Relaxed structures from a DFT study of Cr on Ga's site at the threading mixed (a+c) dislocation in GaN (P63mc)

They can include metastable forms and reference structures, such as a clean host or a free molecule. Learned potentials proposed many of the starting structures, and made any amorphous part.

The defect in the dipole's cell (CrGa335N336, charge +2, net moment 1 μB), relaxed in r2SCAN:
672
Lattice="19.2073 -19.3712 2.4399 18.9034 19.3712 -3.2153 0 0 10.3674" pbc="T T T"
N 21.713 9.22 -1.776
N 16.96 11.989 -1.835
N 23.342 12.003 -1.796
N 15.462 14.837 -1.765
N 20.176 11.985 -1.747
N 18.731 14.765 -1.642
N 21.926 14.767 -1.632
Ga 28.027 7.481 -1.528
Ga 13.683 10.143 -1.514
Ga 15.298 7.275 -1.362
Ga 26.446 10.183 -1.384
N 20.622 17.538 -1.426
N 17.436 17.565 -1.436
Ga 16.901 10.107 -1.252
Ga 15.349 12.936 -1.274
Ga 24.904 7.442 -1.213
Ga 23.299 10.169 -1.183
Ga 24.941 12.929 -1.19
Ga 26.602 4.739 -1.147
Ga 18.547 7.346 -1.132
Ga 21.752 7.396 -1.087
Ga 20.119 10.134 -1.14
Ga 18.585 12.895 -1.109
Ga 21.781 12.912 -1.085
Ga 17.16 15.691 -0.987
Ga 20.326 4.616 -0.913
Ga 23.493 4.666 -0.948
Ga 20.368 15.673 -0.93
Ga 28.581 2.104 -0.787
Ga 25.432 1.946 -0.712
Ga 19.078 18.447 -0.708
Ga 35.324 0.948 -0.637
Ga 32.185 1.198 -0.632
Ga 19.135 1.824 -0.625
Ga 22.287 1.877 -0.638
Ga 27.286 -0.753 -0.429
N 32.574 4.792 -0.427
Ga 24.19 -0.873 -0.335
N 7.075 4.648 -0.268
Ga 12.85 0.538 -0.125
Ga 34.156 3.756 -0.137
N 10.352 4.576 -0.096
Ga 26.18 -3.627 0.044
Ga 9.879 0.845 0.034
Ga 6.727 0.917 0.043
N 8.863 7.407 -0.037
Ga 29.392 -3.497 0.128
Ga 3.561 0.922 0.053
N 10.534 10.225 0.149
N 31.255 -4.371 0.225
N 29.529 4.845 0.232
N 12.119 7.317 0.249
Ga 16.795 -3.798 0.311
Ga 5.438 3.699 0.27
Ga 8.649 3.665 0.342
Ga 28.013 -6.37 0.419
N 13.724 4.397 0.422
N 27.968 7.499 0.411
Ga 7.208 6.474 0.47
N 13.74 10.139 0.458
Ga 11.926 3.569 0.57
Ga 31.18 4.185 0.644
N 15.334 7.263 0.61
N 26.402 10.201 0.559
N 12.208 -4.762 0.716
Ga 10.425 6.408 0.664
N 24.884 7.434 0.732
N 16.925 10.109 0.714
N 15.399 12.951 0.699
Ga 15.403 -6.582 0.822
Ga 31.275 -6.284 0.788
N 26.581 4.716 0.794
N 18.567 7.325 0.831
N 20.118 10.135 0.816
N 23.277 10.177 0.766
N 24.896 12.958 0.757
N 10.647 -7.425 0.868
N 17.128 4.495 0.932
Ga 29.595 6.659 0.856
N 21.755 7.382 0.866
Ga 12.085 9.187 0.909
N 18.586 12.914 0.851
N 21.756 12.934 0.868
N 33.432 -1.663 0.986
N 20.357 4.582 1.046
N 23.509 4.64 1.001
Ga 13.675 6.274 1.041
Ga 28.014 9.306 1.043
N 17.182 15.726 0.975
N 20.342 15.708 1.026
Ga 13.767 11.963 1.136
N 7.552 -7.373 1.224
Ga 13.851 -4.052 1.177
N 25.489 1.915 1.244
N 28.692 2.049 1.157
Ga 15.3 9.138 1.22
N 19.043 18.492 1.245
Ga 12.281 -6.571 1.321
N 9.227 -4.655 1.257
Ga 33.078 -3.549 1.26
N 30.276 -0.712 1.322
N 35.329 1.012 1.325
N 32.186 1.321 1.307
N 19.169 1.779 1.334
N 22.331 1.844 1.319
Ga 26.492 6.563 1.296
Ga 24.877 9.268 1.331
N 16.011 1.634 1.352
Ga 28.17 3.877 1.38
Ga 16.958 6.385 1.416
Ga 18.523 9.188 1.418
Ga 16.969 11.957 1.382
Ga 23.347 12.002 1.439
Ga 10.694 -9.222 1.481
N 6.161 -4.597 1.491
N 27.317 -0.751 1.52
Ga 23.362 6.497 1.511
Ga 21.72 9.231 1.455
Ga 20.174 11.974 1.48
Ga 15.568 14.774 1.451
N 11.201 -1.978 1.559
N 24.234 -0.902 1.621
Ga 15.595 3.505 1.588
Ga 20.189 6.45 1.551
Ga 18.745 14.738 1.582
Ga 21.92 14.751 1.598
N 8.056 -1.841 1.681
N 14.763 -1.368 1.7
N 17.904 -1.058 1.72
N 21.08 -0.96 1.659
Ga 35.12 -0.878 1.739
Ga 18.804 3.649 1.745
Ga 25.112 3.769 1.666
Ga 9.166 -6.491 1.768
Ga 10.833 -3.815 1.841
N 4.891 -1.824 1.76
N 12.833 0.571 1.805
Ga 21.985 3.708 1.763
N 34.12 3.837 1.798
Ga 17.445 17.53 1.795
Ga 20.61 17.515 1.802
Ga 32.075 -0.573 1.853
N 19.877 -3.749 2.019
N 23.027 -3.701 1.95
N 26.2 -3.641 2.008
N 29.176 -3.259 1.998
N 3.584 0.947 2.008
N 6.751 0.947 1.997
N 9.894 0.888 1.986
Ga 23.96 0.974 2.035
Ga 27.144 1.129 1.972
N 23.061 -14.72 2.128
Ga 7.769 -3.699 2.128
Cr 28.925 -1.516 2.139
Ga 17.667 0.828 2.103
Ga 20.8 0.915 2.075
Ga 30.459 1.849 2.103
Ga 33.837 1.984 2.123
N 19.884 -14.726 2.186
N 21.631 -6.485 2.194
N 24.828 -6.441 2.192
N 16.776 -3.883 2.248
Ga 14.654 0.575 2.249
N 5.463 3.726 2.227
N 21.625 -11.979 2.271
N 24.829 -11.955 2.267
N 23.275 -9.217 2.272
Ga 4.634 -3.683 2.254
N 8.68 3.704 2.305
N 16.757 -14.677 2.365
N 18.465 -11.977 2.419
N 20.094 -9.249 2.356
N 26.502 -9.167 2.352
N 18.48 -6.539 2.367
N 28.09 -6.32 2.394
Ga 19.551 -1.883 2.437
Ga 22.704 -1.831 2.38
Ga 25.845 -1.769 2.359
Ga 12.877 -1.396 2.403
Ga 9.705 -0.998 2.384
N 7.232 6.496 2.43
Ga 19.598 -18.457 2.523
Ga 16.391 -2.036 2.529
Ga 3.345 -0.919 2.491
Ga 6.519 -0.924 2.452
N 11.959 3.598 2.529
N 31.036 3.785 2.462
N 16.941 -9.256 2.605
N 10.461 6.43 2.63
Ga 21.468 -15.684 2.723
N 15.337 -11.932 2.725
Ga 21.489 -4.619 2.692
Ga 24.653 -4.569 2.686
Ga 11.562 1.699 2.72
Ga 2.038 1.848 2.733
Ga 8.382 1.821 2.731
Ga 5.207 1.855 2.715
Ga 18.326 -15.686 2.827
N 15.347 -6.559 2.761
N 31.398 -6.32 2.789
Ga 27.919 -4.408 2.847
Ga 32.683 4.685 2.833
N 29.541 6.57 2.791
Ga 20.059 -12.921 2.935
Ga 23.222 -12.902 2.859
Ga 21.7 -10.151 2.94
Ga 24.882 -10.111 2.928
Ga 20.094 -7.411 2.948
Ga 23.246 -7.364 2.855
Ga 26.459 -7.293 2.932
Ga 18.391 -4.683 2.854
N 12.126 9.185 2.881
N 13.792 -9.234 2.992
N 13.733 -3.778 2.996
Ga 7.095 4.617 2.953
N 13.736 6.287 3.019
N 27.97 9.266 2.982
Ga 18.553 -10.166 3.107
Ga 28.089 -10.106 3.069
Ga 10.356 4.527 3.116
N 13.776 12 3.105
Ga 16.934 -12.895 3.157
N 12.205 -11.882 3.174
Ga 16.974 -7.437 3.225
Ga 29.697 -7.266 3.209
N 33.216 -3.541 3.242
N 26.447 6.506 3.24
Ga 8.849 7.378 3.178
N 15.33 9.141 3.19
N 12.22 -6.521 3.26
Ga 15.323 -4.719 3.321
N 28.091 3.759 3.324
N 24.854 9.245 3.277
N 16.987 11.97 3.346
Ga 15.419 -10.133 3.428
N 10.639 -9.195 3.422
N 16.986 6.366 3.381
N 18.538 9.184 3.378
N 21.716 9.219 3.408
Ga 10.498 10.175 3.359
N 20.186 11.981 3.436
N 23.346 12.002 3.388
N 15.549 14.803 3.416
N 15.538 3.514 3.528
Ga 29.654 4.8 3.48
N 20.183 6.426 3.507
N 23.335 6.464 3.461
Ga 12.08 7.279 3.459
N 18.758 14.758 3.543
Ga 13.839 -12.775 3.561
N 25.054 3.718 3.611
N 21.935 14.765 3.552
Ga 13.845 -7.434 3.656
N 9.107 -6.453 3.711
Ga 31.784 -4.68 3.665
N 35.109 -0.831 3.693
N 18.768 3.617 3.703
N 21.942 3.664 3.717
Ga 13.758 4.404 3.657
Ga 28.028 7.483 3.656
Ga 13.707 10.105 3.687
Ga 12.27 -10.085 3.848
N 10.739 -3.734 3.776
N 28.766 -1.274 3.813
N 32.108 -0.58 3.76
Ga 15.305 7.263 3.826
Ga 26.447 10.184 3.799
N 20.631 17.537 3.759
N 17.458 17.557 3.753
N 27.048 1.084 3.927
Ga 16.913 10.095 3.936
Ga 15.387 12.909 3.92
Ga 12.355 -4.718 3.962
N 20.751 0.864 4.028
N 23.899 0.92 3.991
N 30.328 1.4 3.972
Ga 26.605 4.742 4.037
Ga 24.905 7.443 3.971
Ga 20.123 10.131 4.044
Ga 23.301 10.169 4.001
Ga 24.943 12.929 3.993
Ga 10.713 -7.399 4.113
N 7.704 -3.651 4.074
N 17.622 0.786 4.052
N 33.815 2.071 4.083
Ga 17.083 4.544 4.147
Ga 18.551 7.341 4.053
Ga 21.753 7.397 4.097
Ga 18.599 12.889 4.077
Ga 21.786 12.911 4.099
N 4.585 -3.644 4.205
Ga 33.484 -1.747 4.235
N 14.618 0.546 4.181
Ga 23.49 4.672 4.238
Ga 17.195 15.681 4.212
N 22.662 -1.884 4.334
N 25.809 -1.81 4.315
N 12.826 -1.327 4.339
N 9.647 -0.947 4.343
Ga 20.327 4.615 4.271
Ga 20.38 15.672 4.257
N 19.506 -1.939 4.392
N 3.296 -0.878 4.445
N 6.462 -0.878 4.407
Ga 28.604 2.105 4.391
N 19.615 -18.424 4.479
Ga 7.578 -7.368 4.466
Ga 9.258 -4.68 4.501
N 16.392 -2.115 4.479
Ga 30.33 -0.568 4.498
Ga 35.336 0.954 4.547
Ga 22.286 1.88 4.547
Ga 25.417 1.975 4.48
Ga 19.086 18.445 4.478
N 21.469 -4.656 4.646
N 24.705 -4.588 4.649
Ga 32.198 1.228 4.586
Ga 15.987 1.708 4.576
Ga 19.136 1.823 4.56
N 21.484 -15.659 4.677
Ga 6.159 -4.611 4.727
N 11.501 1.783 4.678
N 1.986 1.888 4.687
N 5.162 1.895 4.67
N 8.342 1.869 4.687
N 18.326 -15.652 4.777
N 23.233 -12.882 4.813
N 23.246 -7.369 4.811
N 18.326 -4.74 4.799
N 28.132 -4.39 4.843
Ga 11.149 -2.066 4.792
Ga 27.243 -0.677 4.791
N 32.586 4.805 4.758
N 20.051 -12.903 4.885
N 21.692 -10.144 4.892
N 24.898 -10.1 4.886
N 20.058 -7.427 4.896
N 26.499 -7.291 4.895
Ga 8.027 -1.875 4.908
Ga 14.736 -1.285 4.938
Ga 17.882 -0.997 4.942
Ga 21.05 -0.922 4.887
Ga 24.189 -0.864 4.853
N 7.075 4.643 4.915
N 28.118 -10.104 5.035
Ga 4.87 -1.847 4.989
N 16.9 -12.875 5.1
N 18.52 -10.166 5.053
Ga 12.851 0.537 5.058
Ga 34.168 3.768 5.05
N 10.354 4.572 5.088
N 8.861 7.393 5.145
Ga 18.083 -17.516 5.237
N 16.909 -7.47 5.167
N 29.762 -7.287 5.18
Ga 23.034 -3.668 5.176
Ga 26.288 -3.591 5.222
Ga 9.881 0.844 5.218
Ga 3.564 0.922 5.237
Ga 6.729 0.917 5.226
N 15.21 -4.809 5.258
Ga 19.873 -3.709 5.251
N 10.53 10.19 5.331
Ga 19.945 -14.758 5.42
Ga 23.101 -14.746 5.356
N 15.359 -10.162 5.369
Ga 21.636 -6.458 5.424
Ga 24.826 -6.411 5.418
N 29.52 4.842 5.419
N 12.122 7.309 5.434
N 13.753 -12.853 5.5
Ga 21.66 -11.987 5.503
Ga 24.841 -11.966 5.49
Ga 23.284 -9.205 5.501
N 31.558 -4.522 5.524
Ga 16.802 -3.797 5.494
Ga 5.438 3.697 5.453
Ga 8.65 3.663 5.526
Ga 16.848 -14.718 5.608
Ga 20.124 -9.238 5.592
Ga 26.491 -9.17 5.568
N 13.772 -7.472 5.595
Ga 18.504 -6.509 5.607
Ga 28.086 -6.338 5.583
N 13.729 4.394 5.608
N 27.965 7.497 5.595
Ga 18.522 -11.99 5.658
Ga 7.206 6.467 5.654
N 13.735 10.146 5.655
N 26.401 10.201 5.743
N 12.207 -10.125 5.787
Ga 16.989 -9.265 5.847
Ga 29.852 -3.624 5.759
Ga 11.928 3.567 5.754
Ga 31.181 4.204 5.809
Ga 10.426 6.403 5.848
N 15.335 7.265 5.797
N 12.211 -4.761 5.899
N 24.886 7.43 5.916
N 16.924 10.109 5.9
N 15.385 12.943 5.882
N 24.894 12.958 5.941
Ga 15.401 -11.971 5.967
Ga 15.406 -6.581 6.006
N 26.584 4.702 5.98
Ga 29.591 6.658 6.04
N 18.568 7.325 6.015
N 20.118 10.135 6
N 23.277 10.176 5.95
N 18.579 12.912 6.035
N 10.649 -7.423 6.052
Ga 31.351 -6.434 6.057
N 17.129 4.496 6.117
N 21.757 7.38 6.051
Ga 12.087 9.181 6.094
N 21.753 12.934 6.052
Ga 13.85 -9.257 6.237
N 33.5 -1.711 6.182
N 30.38 -1.509 6.17
N 20.36 4.581 6.231
N 23.516 4.631 6.188
Ga 13.676 6.273 6.226
Ga 28.013 9.305 6.227
N 17.135 15.713 6.171
N 20.326 15.705 6.212
N 28.712 2.012 6.345
Ga 13.721 12.011 6.327
Ga 12.275 -11.911 6.417
N 7.554 -7.372 6.408
N 9.229 -4.655 6.441
Ga 13.854 -4.051 6.36
N 25.512 1.888 6.44
Ga 15.292 9.148 6.405
N 19.027 18.487 6.431
Ga 12.283 -6.57 6.505
Ga 33.209 -3.596 6.501
N 35.326 0.997 6.505
N 32.119 1.169 6.524
N 16.013 1.635 6.536
N 19.172 1.779 6.519
N 22.338 1.839 6.504
Ga 26.493 6.554 6.48
Ga 24.877 9.265 6.515
Ga 28.168 3.85 6.563
Ga 16.958 6.387 6.6
Ga 18.52 9.19 6.602
Ga 21.72 9.231 6.639
Ga 16.953 11.964 6.566
Ga 23.345 12.002 6.622
Ga 15.466 14.772 6.633
Ga 10.695 -9.22 6.665
N 6.165 -4.597 6.675
N 11.202 -1.977 6.743
N 27.406 -0.843 6.731
Ga 20.19 6.45 6.735
Ga 23.365 6.492 6.696
Ga 20.169 11.976 6.663
N 21.087 -0.962 6.844
N 24.25 -0.914 6.808
Ga 15.593 3.507 6.769
Ga 18.717 14.738 6.765
Ga 21.91 14.751 6.782
N 4.895 -1.824 6.944
N 8.057 -1.84 6.865
N 14.764 -1.367 6.884
N 17.908 -1.058 6.904
Ga 35.134 -0.889 6.929
Ga 18.805 3.649 6.928
Ga 21.988 3.704 6.947
Ga 25.121 3.75 6.855
Ga 9.168 -6.49 6.952
Ga 10.835 -3.814 7.025
Ga 31.978 -0.77 6.973
N 12.834 0.572 6.988
N 34.102 3.791 6.981
Ga 17.418 17.523 6.973
Ga 20.599 17.513 6.985
N 23.051 -3.705 7.132
N 18.029 -17.466 7.191
N 19.886 -3.748 7.202
N 26.283 -3.67 7.181
N 3.585 0.947 7.192
N 6.752 0.947 7.181
N 9.895 0.889 7.17
Ga 23.97 0.964 7.22
Ga 27.181 1.059 7.155
N 23.061 -14.723 7.311
Ga 7.771 -3.698 7.312
Ga 17.669 0.829 7.286
Ga 20.805 0.913 7.259
Ga 30.473 1.904 7.298
Ga 33.806 1.923 7.296
N 19.888 -14.725 7.37
N 24.825 -11.967 7.448
N 21.633 -6.485 7.376
N 24.831 -6.453 7.376
N 16.78 -3.882 7.431
Ga 4.639 -3.683 7.439
Ga 14.655 0.576 7.433
N 5.462 3.725 7.411
N 21.625 -11.979 7.454
N 20.095 -9.247 7.539
N 23.273 -9.22 7.455
N 26.488 -9.205 7.529
N 18.482 -6.537 7.55
N 28.064 -6.451 7.54
Ga 25.873 -1.784 7.534
Ga 28.99 -1.797 7.486
N 8.681 3.704 7.489
N 16.768 -14.668 7.552
N 18.468 -11.973 7.604
N 29.591 -3.758 7.639
Ga 19.555 -1.883 7.62
Ga 22.713 -1.835 7.565
Ga 12.878 -1.396 7.587
Ga 9.706 -0.997 7.568
Ga 6.521 -0.924 7.636
N 31.04 3.782 7.629
N 7.23 6.493 7.614
Ga 19.605 -18.455 7.708
Ga 16.392 -2.036 7.712
Ga 3.349 -0.92 7.676
N 11.959 3.599 7.713
N 16.942 -9.253 7.788
N 10.46 6.431 7.814
Ga 21.47 -15.684 7.907
N 15.341 -11.927 7.908
N 15.347 -6.558 7.944
Ga 21.5 -4.62 7.874
Ga 24.678 -4.577 7.859
Ga 11.563 1.699 7.904
Ga 2.037 1.846 7.918
Ga 8.382 1.821 7.915
Ga 5.208 1.854 7.899
Ga 18.332 -15.684 8.011
Ga 23.219 -12.907 8.042
Ga 23.243 -7.367 8.038
N 31.366 -6.364 8.003
Ga 18.395 -4.682 8.037
Ga 27.901 -4.589 8.038
Ga 32.689 4.674 8.016
N 29.541 6.565 7.975
Ga 20.06 -12.921 8.119
Ga 21.698 -10.152 8.124
Ga 24.872 -10.129 8.111
Ga 20.094 -7.409 8.132
Ga 26.438 -7.348 8.115
Ga 7.095 4.616 8.137
N 12.114 9.195 8.066
N 13.791 -9.233 8.176
N 13.734 -3.777 8.179
N 13.732 6.293 8.203
N 27.97 9.264 8.166
Ga 16.938 -12.89 8.342
Ga 18.554 -10.164 8.292
Ga 28.082 -10.125 8.254
Ga 10.356 4.528 8.3
N 13.715 12.062 8.297
N 12.204 -11.882 8.359
Ga 16.975 -7.435 8.408
Ga 29.679 -7.31 8.398
N 12.219 -6.52 8.444
N 33.109 -3.578 8.442
N 26.446 6.502 8.423
Ga 8.848 7.378 8.362
N 15.312 9.163 8.374
Ga 15.324 -4.718 8.504
N 28.089 3.749 8.507
N 24.853 9.244 8.46
Ga 10.489 10.188 8.543
Ga 15.421 -10.129 8.611
N 10.638 -9.195 8.606
Ga 31.344 -4.477 8.628
N 16.98 6.374 8.565
N 23.335 6.459 8.645
Ga 12.078 7.287 8.643
N 18.53 9.192 8.563
Ga 13.843 -12.766 8.746
N 15.536 3.517 8.71
Ga 29.65 4.799 8.667
N 20.181 6.428 8.691
Ga 13.845 -7.433 8.839
N 25.06 3.7 8.798
Ga 13.756 4.408 8.839
N 9.107 -6.453 8.895
N 35.073 -0.839 8.882
N 32.009 -0.635 8.917
N 18.766 3.619 8.886
N 21.942 3.661 8.9
Ga 12.269 -10.084 9.031
N 10.739 -3.733 8.96
Ga 12.356 -4.717 9.145
N 27.074 1.018 9.103
N 30.277 1.359 9.121
N 17.62 0.787 9.236
N 20.75 0.864 9.212
N 23.9 0.91 9.175
N 33.8 2.051 9.246
Ga 10.712 -7.399 9.297
N 7.702 -3.651 9.258
Ga 17.08 4.548 9.329
N 4.58 -3.644 9.389
Ga 33.427 -1.766 9.384
N 28.883 -1.719 9.399
N 14.616 0.547 9.365
N 22.654 -1.887 9.518
N 25.797 -1.838 9.49
N 12.825 -1.326 9.522
N 9.645 -0.946 9.527
Ga 7.577 -7.368 9.649
N 19.501 -1.939 9.575
N 3.289 -0.879 9.63
N 6.459 -0.877 9.591
N 19.614 -18.426 9.664
Ga 9.257 -4.679 9.685
N 16.389 -2.115 9.662
N 21.442 -4.663 9.826
N 24.631 -4.612 9.818
Ga 30.271 -0.534 9.769
Ga 15.985 1.71 9.759
N 21.481 -15.661 9.861
Ga 6.155 -4.611 9.911
N 11.499 1.784 9.862
N 1.982 1.887 9.871
N 5.16 1.896 9.854
N 8.341 1.87 9.871
N 18.322 -15.658 9.961
N 23.228 -12.888 9.997
N 23.224 -7.383 9.993
N 18.316 -4.743 9.982
N 27.851 -4.567 9.974
Ga 11.148 -2.066 9.976
N 20.046 -12.908 10.069
N 21.684 -10.151 10.075
N 24.883 -10.117 10.071
N 20.048 -7.433 10.08
N 26.452 -7.339 10.084
Ga 8.025 -1.874 10.091
Ga 14.734 -1.284 10.121
Ga 17.879 -0.996 10.126
Ga 21.045 -0.922 10.07
N 18.514 -10.173 10.237
N 28.11 -10.109 10.221
Ga 4.865 -1.847 10.173
N 16.892 -12.89 10.285
Ga 18.077 -17.522 10.421
N 16.904 -7.473 10.351
N 29.706 -7.282 10.374
N 15.205 -4.811 10.442
Ga 19.859 -3.71 10.435
Ga 22.998 -3.674 10.36
Ga 23.098 -14.75 10.541
Ga 19.941 -14.762 10.604
N 15.356 -10.167 10.553
Ga 21.623 -6.462 10.609
Ga 24.799 -6.427 10.599
N 13.751 -12.864 10.684
Ga 21.655 -11.992 10.687
Ga 24.835 -11.975 10.675
Ga 23.275 -9.214 10.684
Ga 16.834 -14.739 10.789
Ga 18.516 -11.999 10.842
Ga 20.117 -9.243 10.776
Ga 26.474 -9.19 10.755
N 13.77 -7.474 10.779
Ga 18.498 -6.511 10.791
N 12.206 -10.129 10.97
Ga 16.986 -9.268 11.031
Ga 15.399 -11.976 11.152
Ga 13.849 -9.259 11.42
Ga 12.275 -11.915 11.601
N 18.02 -17.472 12.375
